Relaxed surfaces of BaOsF6 (R-3)

Miller indices refer to the conventional cell with roughly a = 7.3 Å, c = 7.3 Å. A slab's termination, or an adsorbate's site, needn't be the most stable one. Unless it was free, the lattice is the bulk crystal's, which may come from another functional.

A (11-20) slab with H added as an adsorbate (2 Ba, 12 F, 1 H and 2 Os atoms, net moment 3 μB), relaxed in r2SCAN with the first 8 atoms held:
17
Lattice="4.9187 0 0 -1.4313 6.2688 0 0 0 22.5159" pbc="T T F"
F 2.772 4.188 6.725
F 0.358 2.6 6.93
F 2.541 1.423 7.798
Os 1.738 3.212 8.058
Ba 4.872 0.078 8.266
F 0.926 4.995 8.311
F 3.133 3.755 9.279
F 0.739 2.307 9.536
F 3.59 0.783 10.54
F -0.44 5.662 10.722
Ba -0.7 3.118 11.648
F 1.746 4.452 11.851
Os 2.405 0.018 11.966
F 1.691 1.851 12.26
F 4.011 0.624 13.198
F -0.484 5.552 13.342
H -1.403 6.197 13.268

A (11-20) slab with H added as an adsorbate (2 Ba, 12 F, 1 H and 2 Os atoms, net moment 3 μB), relaxed in r2SCAN with the first 8 atoms held:
17
Lattice="4.9187 0 0 -1.4313 6.2688 0 0 0 22.5159" pbc="T T F"
F 2.772 4.188 6.725
F 0.358 2.6 6.93
F 2.541 1.423 7.798
Os 1.738 3.212 8.058
Ba 4.872 0.078 8.266
F 0.926 4.995 8.311
F 3.133 3.755 9.279
F 0.739 2.307 9.536
F 3.526 0.78 10.66
F -0.294 5.731 10.72
F 1.719 4.529 11.586
Ba -0.719 3.216 11.673
Os 2.427 0.045 12.114
F 1.579 1.783 12.254
F 3.73 1.172 13.129
F -0.398 5.444 13.182
H 1.642 5.63 13.36

A (11-20) slab with H added as an adsorbate (2 Ba, 12 F, 1 H and 2 Os atoms, net moment 3 μB), relaxed in r2SCAN with the first 8 atoms held:
17
Lattice="4.9187 0 0 -1.4313 6.2688 0 0 0 22.5159" pbc="T T F"
F 2.772 4.188 6.725
F 0.358 2.6 6.93
F 2.541 1.423 7.798
Os 1.738 3.212 8.058
Ba 4.872 0.078 8.266
F 0.926 4.995 8.311
F 3.133 3.755 9.279
F 0.739 2.307 9.536
F 3.439 0.739 10.521
F -0.358 5.701 10.879
Ba -0.643 3.065 11.67
F 1.885 4.521 11.807
F 1.784 1.838 12.069
Os 1.056 6.254 12.111
F 4.133 0.679 12.909
F -0.033 4.993 13.229
H 2.215 0.447 13.576

A (11-20) slab (2 Ba, 12 F and 2 Os atoms, net moment 4 μB), relaxed in r2SCAN with the first 8 atoms held:
16
Lattice="4.9187 0 0 -1.4313 6.2688 0 0 0 22.5159" pbc="T T F"
F 2.772 4.188 6.725
F 0.358 2.6 6.93
F 2.541 1.423 7.798
Os 1.738 3.212 8.058
Ba 4.872 0.078 8.266
F 0.926 4.995 8.311
F 3.133 3.755 9.279
F 0.739 2.307 9.536
F 3.454 0.837 10.473
F -0.376 5.662 10.738
Ba -0.671 3.06 11.747
F 1.837 4.412 11.686
Os 1.029 6.196 11.952
F 1.664 1.72 12.228
F 3.852 0.528 13.072
F 0.004 5.219 13.289

A (11-20) slab (2 Ba, 12 F and 2 Os atoms, net moment 4 μB), relaxed in HSE06+D4 with the first 8 atoms held:
16
Lattice="4.9187 0 0 -1.4313 6.2688 0 0 0 22.5159" pbc="T T F"
F 2.772 4.188 6.725
F 0.358 2.6 6.93
F 2.541 1.423 7.798
Os 1.738 3.212 8.058
Ba 4.872 0.078 8.266
F 0.926 4.995 8.311
F 3.133 3.755 9.279
F 0.739 2.307 9.536
F 3.481 0.812 10.524
F -0.321 5.635 10.733
F 1.867 4.428 11.737
Ba -0.664 3.057 11.764
Os 1.031 6.19 11.981
F 1.628 1.687 12.225
F 3.795 0.553 13.142
F -0.019 5.219 13.294

A (11-20) slab with H added as an adsorbate (2 Ba, 12 F, 1 H and 2 Os atoms, net moment 3 μB), relaxed in HSE06+D4 with the first 8 atoms held:
17
Lattice="4.9187 0 0 -1.4313 6.2688 0 0 0 22.5159" pbc="T T F"
F 2.772 4.188 6.725
F 0.358 2.6 6.93
F 2.541 1.423 7.798
Os 1.738 3.212 8.058
Ba 4.872 0.078 8.266
F 0.926 4.995 8.311
F 3.133 3.755 9.279
F 0.739 2.307 9.536
F 3.593 0.771 10.561
F -0.413 5.659 10.727
Ba -0.692 3.112 11.644
F 1.739 4.454 11.884
Os 2.409 0.016 11.984
F 1.696 1.841 12.259
F 3.997 0.602 13.233
H -1.394 6.2 13.304
F -0.476 5.576 13.364
